Relaxed point defects in La3BiO7 (Cmcm)

Each is one defect in a periodic cell, named by the atoms that it adds and removes. Nearby atoms may have rearranged, and its site needn't be the most stable one. Unless it was free, the lattice is the bulk crystal's, which may come from another functional.

Bi in place of one La atom (Bi7La17O42, charge +2), loosely relaxed in r2SCAN:
66
Lattice="3.9279 -5.6015 -7.9964 3.9279 5.6015 -7.9964 7.8558 0 7.9964" pbc="T T T"
La 7.787 -0.06 -11.923
La 5.983 -2.969 -9.953
O 7.808 -1.494 -9.978
O 11.735 0.815 -10.031
O 7.861 1.42 -9.982
La 5.783 2.646 -9.999
O 10.186 -1.378 -8.19
O 6.242 4.293 -8.201
Bi 3.915 0.015 -7.973
La 7.862 0.024 -7.997
Bi 11.782 0.007 -8.005
O 5.507 -1.497 -7.892
O 5.527 1.365 -7.785
O 10.212 1.395 -7.813
O 6.413 -4.078 -7.627
O 4.125 -3.837 -5.998
Bi 5.864 -2.721 -5.998
La 9.957 -2.678 -5.999
O 7.677 -1.663 -5.995
O 11.799 -0.811 -6.01
O 3.714 -0.654 -5.994
O 7.853 1.451 -5.998
La 9.725 2.931 -6.008
La 6.002 2.965 -5.992
O 3.927 4.221 -5.991
O 6.407 -4.084 -4.38
O 13.404 1.361 -4.259
O 9.493 -4.249 -4.209
O 2.343 1.429 -4.161
O 5.503 1.369 -4.176
O 10.244 1.39 -4.218
O 5.496 -1.492 -4.093
Bi 3.898 0.021 -4.013
La 7.85 0.009 -3.972
Bi 11.798 -0.01 -4.017
O 10.195 -1.383 -3.814
O 9.42 4.186 -3.784
O 6.24 4.307 -3.776
O 2.381 -1.395 -3.747
O 13.359 -1.403 -3.745
O 11.777 -4.162 -1.985
La 5.999 -2.959 -2.042
La 9.694 -2.941 -2.011
O 7.81 -1.494 -2.044
O 11.847 0.743 -1.999
O 3.895 0.781 -1.971
O 7.834 1.442 -2.034
La 9.937 2.617 -2.018
La 5.776 2.668 -1.983
O 11.782 4.089 -1.978
O 5.474 -1.424 -0.258
O 10.238 -1.388 -0.265
O 9.425 4.226 -0.256
La 11.722 5.543 -0.087
Bi 3.958 -0.005 0.024
La 7.835 0.007 -0.014
O 9.444 -4.218 0.23
O 5.563 1.35 0.201
O 10.215 1.421 0.185
La 9.922 -2.584 1.987
O 7.856 -1.427 1.985
O 3.948 -0.835 1.998
O 7.855 1.521 1.995
La 9.72 2.954 2
Bi 3.965 -0.002 3.976
La 7.836 0.013 3.986

Bi in place of one La atom (Bi7La17O42, charge +1, atomic moments summing to 0.9 μB), loosely relaxed in r2SCAN:
66
Lattice="3.9279 -5.6015 -7.9964 3.9279 5.6015 -7.9964 7.8558 0 7.9964" pbc="T T T"
La 7.811 -0.037 -11.946
La 5.994 -2.962 -9.972
O 7.834 -1.502 -9.993
O 11.756 0.805 -10.014
O 7.853 1.424 -9.987
La 5.782 2.658 -10.006
O 10.198 -1.385 -8.198
O 6.248 4.285 -8.215
O 5.504 -1.42 -8.109
Bi 3.932 0.007 -7.99
La 7.824 -0.001 -7.997
Bi 11.782 0.002 -7.999
O 5.51 1.401 -7.788
O 10.217 1.392 -7.792
O 6.39 -4.101 -7.664
O 4.042 -3.99 -6
Bi 5.816 -2.709 -5.997
La 9.942 -2.671 -5.999
O 7.737 -1.585 -5.996
O 11.791 -0.808 -6.005
O 3.855 -0.724 -5.997
O 7.845 1.462 -5.999
La 9.711 2.934 -6.003
La 6.009 2.967 -5.997
O 3.925 4.197 -5.995
O 6.38 -4.11 -4.333
O 13.384 1.375 -4.254
O 9.482 -4.241 -4.209
O 2.351 1.409 -4.196
O 5.496 1.403 -4.195
O 10.228 1.385 -4.222
Bi 3.918 0.013 -4.003
La 7.817 -0.012 -3.982
Bi 11.794 -0.004 -4.013
O 5.484 -1.42 -3.876
O 2.358 -1.383 -3.774
O 10.214 -1.392 -3.796
O 13.366 -1.393 -3.762
O 9.409 4.19 -3.782
O 6.247 4.29 -3.775
O 11.785 -4.169 -1.986
La 6.002 -2.96 -2.019
La 9.706 -2.949 -2.003
O 7.837 -1.507 -2.015
O 3.898 0.793 -1.98
O 11.82 0.777 -2.006
O 7.841 1.435 -2.03
La 9.933 2.62 -2.016
La 5.78 2.662 -1.989
O 11.776 4.087 -1.994
O 5.471 -1.417 -0.241
O 10.23 -1.39 -0.241
O 9.428 4.219 -0.244
La 11.743 5.554 -0.062
Bi 3.948 0.008 0.017
La 7.845 0.007 -0.012
O 9.443 -4.221 0.234
O 5.555 1.36 0.204
O 10.213 1.397 0.2
La 9.943 -2.594 1.992
O 7.857 -1.437 1.988
O 3.944 -0.816 1.998
O 7.856 1.518 1.994
La 9.713 2.956 1.996
Bi 3.95 0.009 3.982
La 7.848 0.008 3.989
